Relaxed structures from a DFT study of interstitial Al in Al3Nb (I4/mmm)

They can include metastable forms and reference structures, such as a clean host or a free molecule. Learned potentials proposed many of the starting structures, and made any amorphous part.

A periodic cell (81 Al and 27 Nb atoms), relaxed in r2SCAN:
108
Lattice="0 -11.5036 0 -11.5036 0 0 5.7518 -5.7518 -12.8679" pbc="T T T"
Al -5.752 -15.338 -10.723
Al -1.917 -15.338 -10.723
Al 1.917 -15.338 -10.723
Al -3.834 -13.421 -10.723
Al 0 -13.421 -10.723
Al 3.834 -13.421 -10.723
Al -5.752 -11.504 -10.723
Al -1.917 -11.504 -10.723
Al 1.917 -11.504 -10.723
Al -3.834 -9.586 -10.723
Al 0 -9.586 -10.723
Al 3.834 -9.586 -10.723
Al -5.752 -7.669 -10.723
Al -1.917 -7.669 -10.723
Al 1.917 -7.669 -10.723
Al -3.834 -5.752 -10.723
Al 0 -5.752 -10.723
Al 3.834 -5.752 -10.723
Al -5.752 -13.421 -8.579
Al -1.917 -13.421 -8.579
Al 1.917 -13.421 -8.579
Nb -3.834 -11.504 -8.579
Nb 0 -11.504 -8.579
Nb 3.834 -11.504 -8.579
Al -5.752 -9.586 -8.579
Al -1.917 -9.586 -8.579
Al 1.917 -9.586 -8.579
Nb -3.834 -7.669 -8.579
Nb 0 -7.669 -8.579
Nb 3.834 -7.669 -8.579
Al -5.752 -5.752 -8.579
Al -1.917 -5.752 -8.579
Al 1.917 -5.752 -8.579
Nb -3.834 -3.834 -8.579
Nb 0 -3.834 -8.579
Nb 3.834 -3.834 -8.579
Al -7.669 -13.421 -6.434
Al -3.834 -13.421 -6.434
Al 0 -13.421 -6.434
Al -5.752 -11.504 -6.434
Al -1.917 -11.504 -6.434
Al 1.917 -11.504 -6.434
Al -7.669 -9.586 -6.434
Al -3.834 -9.586 -6.434
Al 0 -9.586 -6.434
Al -5.752 -7.669 -6.434
Al -1.917 -7.669 -6.434
Al 1.917 -7.669 -6.434
Al -7.669 -5.752 -6.434
Al -3.834 -5.752 -6.434
Al 0 -5.752 -6.434
Al -5.752 -3.835 -6.434
Al -1.917 -3.835 -6.434
Al 1.917 -3.835 -6.434
Al -7.669 -11.504 -4.289
Al -3.834 -11.504 -4.289
Al 0 -11.504 -4.289
Nb -5.752 -9.586 -4.289
Nb -1.917 -9.586 -4.289
Nb 1.917 -9.586 -4.289
Al -7.669 -7.669 -4.289
Al -3.834 -7.669 -4.289
Al 0 -7.669 -4.289
Nb -5.752 -5.752 -4.289
Nb -1.917 -5.752 -4.289
Nb 1.917 -5.752 -4.289
Al -7.669 -3.834 -4.289
Al -3.834 -3.834 -4.289
Al 0 -3.834 -4.289
Nb -5.752 -1.917 -4.289
Nb -1.917 -1.917 -4.289
Nb 1.917 -1.917 -4.289
Al -9.586 -11.504 -2.145
Al -5.752 -11.504 -2.145
Al -1.917 -11.504 -2.145
Al -7.669 -9.586 -2.145
Al -3.834 -9.586 -2.145
Al 0 -9.586 -2.145
Al -9.586 -7.669 -2.145
Al -5.752 -7.669 -2.145
Al -1.917 -7.669 -2.145
Al -7.669 -5.752 -2.145
Al -3.834 -5.752 -2.145
Al 0 -5.752 -2.145
Al -9.586 -3.834 -2.145
Al -5.752 -3.834 -2.145
Al -1.917 -3.834 -2.145
Al -7.669 -1.917 -2.145
Al -3.834 -1.917 -2.145
Al 0 -1.917 -2.145
Al -9.586 -9.586 0
Al -5.752 -9.586 0
Al -1.917 -9.586 0
Nb -7.669 -7.669 0
Nb -3.834 -7.669 0
Nb 0 -7.669 0
Al -9.586 -5.752 0
Al -5.752 -5.752 0
Al -1.917 -5.752 0
Nb -7.669 -3.834 0
Nb -3.834 -3.834 0
Nb 0 -3.834 0
Al -9.586 -1.917 0
Al -5.752 -1.917 0
Al -1.917 -1.917 0
Nb -7.669 0 0
Nb -3.834 0 0
Nb 0 0 0

A periodic cell (82 Al and 27 Nb atoms), relaxed in r2SCAN:
109
Lattice="0 -11.5036 0 -11.5036 0 0 5.7518 -5.7518 -12.8679" pbc="T T T"
Nb -1.918 -9.587 -12.828
Al -1.918 -11.723 -10.841
Al -4.055 -9.587 -10.841
Al 0.218 -9.587 -10.841
Al -1.918 -7.451 -10.841
Al -5.769 -15.339 -10.721
Al -1.918 -15.339 -10.724
Al 1.933 -15.339 -10.721
Al -3.875 -13.452 -10.727
Al 0.039 -13.452 -10.727
Al 3.833 -13.438 -10.721
Al -5.783 -11.544 -10.727
Al 1.947 -11.544 -10.727
Al 3.834 -9.587 -10.724
Al -5.783 -7.63 -10.727
Al 1.947 -7.63 -10.727
Al -3.875 -5.722 -10.727
Al 0.039 -5.722 -10.727
Al 3.833 -5.736 -10.721
Al -1.918 -9.587 -9.732
Al -5.744 -13.413 -8.579
Al -1.918 -13.43 -8.579
Al 1.908 -13.413 -8.579
Nb 3.834 -11.509 -8.579
Nb -3.78 -11.449 -8.579
Nb -0.056 -11.449 -8.579
Al -5.761 -9.587 -8.579
Al 1.925 -9.587 -8.579
Nb -3.78 -7.725 -8.579
Nb -0.056 -7.725 -8.579
Nb 3.833 -7.665 -8.579
Al -5.744 -5.761 -8.579
Al 1.908 -5.761 -8.579
Al -1.918 -5.744 -8.579
Nb -3.841 -3.835 -8.579
Nb 0.004 -3.835 -8.579
Nb 3.834 -3.835 -8.579
Al -1.918 -9.587 -7.427
Al -3.875 -13.452 -6.431
Al 0.038 -13.452 -6.431
Al -7.67 -13.438 -6.437
Al -5.783 -11.544 -6.431
Al 1.947 -11.544 -6.431
Al -7.67 -9.587 -6.434
Al -5.783 -7.63 -6.431
Al 1.947 -7.63 -6.431
Al -7.67 -5.736 -6.437
Al -3.875 -5.722 -6.431
Al 0.038 -5.722 -6.431
Al -5.769 -3.835 -6.437
Al -1.918 -3.835 -6.434
Al 1.933 -3.835 -6.437
Al -1.918 -11.723 -6.317
Al -4.055 -9.587 -6.317
Al 0.218 -9.587 -6.317
Al -1.918 -7.451 -6.317
Al -7.67 -11.515 -4.281
Nb -9.569 -9.587 -4.272
Nb -5.772 -9.587 -4.272
Nb -1.919 -9.587 -4.33
Al -7.67 -7.659 -4.281
Nb -9.58 -5.745 -4.285
Nb -5.761 -5.745 -4.285
Nb -1.918 -5.734 -4.272
Al -7.67 -3.835 -4.281
Al -3.846 -3.835 -4.281
Al 0.01 -3.835 -4.281
Nb -9.58 -1.926 -4.285
Nb -5.761 -1.926 -4.285
Nb -1.918 -1.937 -4.272
Al -3.85 -11.518 -4.247
Al 0.013 -11.518 -4.247
Al -3.85 -7.655 -4.247
Al 0.013 -7.655 -4.247
Al -9.588 -11.505 -2.145
Al -5.753 -11.505 -2.145
Al -1.918 -11.501 -2.146
Al -7.67 -9.587 -2.145
Al -3.832 -9.587 -2.146
Al -0.005 -9.587 -2.146
Al -9.588 -7.669 -2.145
Al -5.753 -7.669 -2.145
Al -1.918 -7.673 -2.146
Al -3.836 -5.753 -2.145
Al -0.001 -5.753 -2.145
Al -7.67 -5.749 -2.144
Al -9.584 -3.835 -2.144
Al -5.757 -3.835 -2.144
Al -1.918 -3.835 -2.145
Al -7.67 -1.921 -2.144
Al -3.836 -1.917 -2.145
Al -0.001 -1.917 -2.145
Nb -7.67 -11.485 -0.018
Nb -3.828 -11.496 -0.005
Nb -0.009 -11.496 -0.005
Al -9.598 -9.587 -0.009
Al -5.742 -9.587 -0.009
Al -1.918 -9.587 -0.009
Nb -7.67 -7.688 -0.018
Nb -3.828 -7.677 -0.005
Nb -0.009 -7.678 -0.005
Al -9.602 -5.767 -0.043
Al -5.739 -5.767 -0.043
Al -1.918 -5.763 -0.009
Nb -3.817 -3.835 -0.018
Nb -0.02 -3.835 -0.018
Al -9.602 -1.904 -0.043
Al -5.739 -1.904 -0.043
Al -1.918 -1.907 -0.009
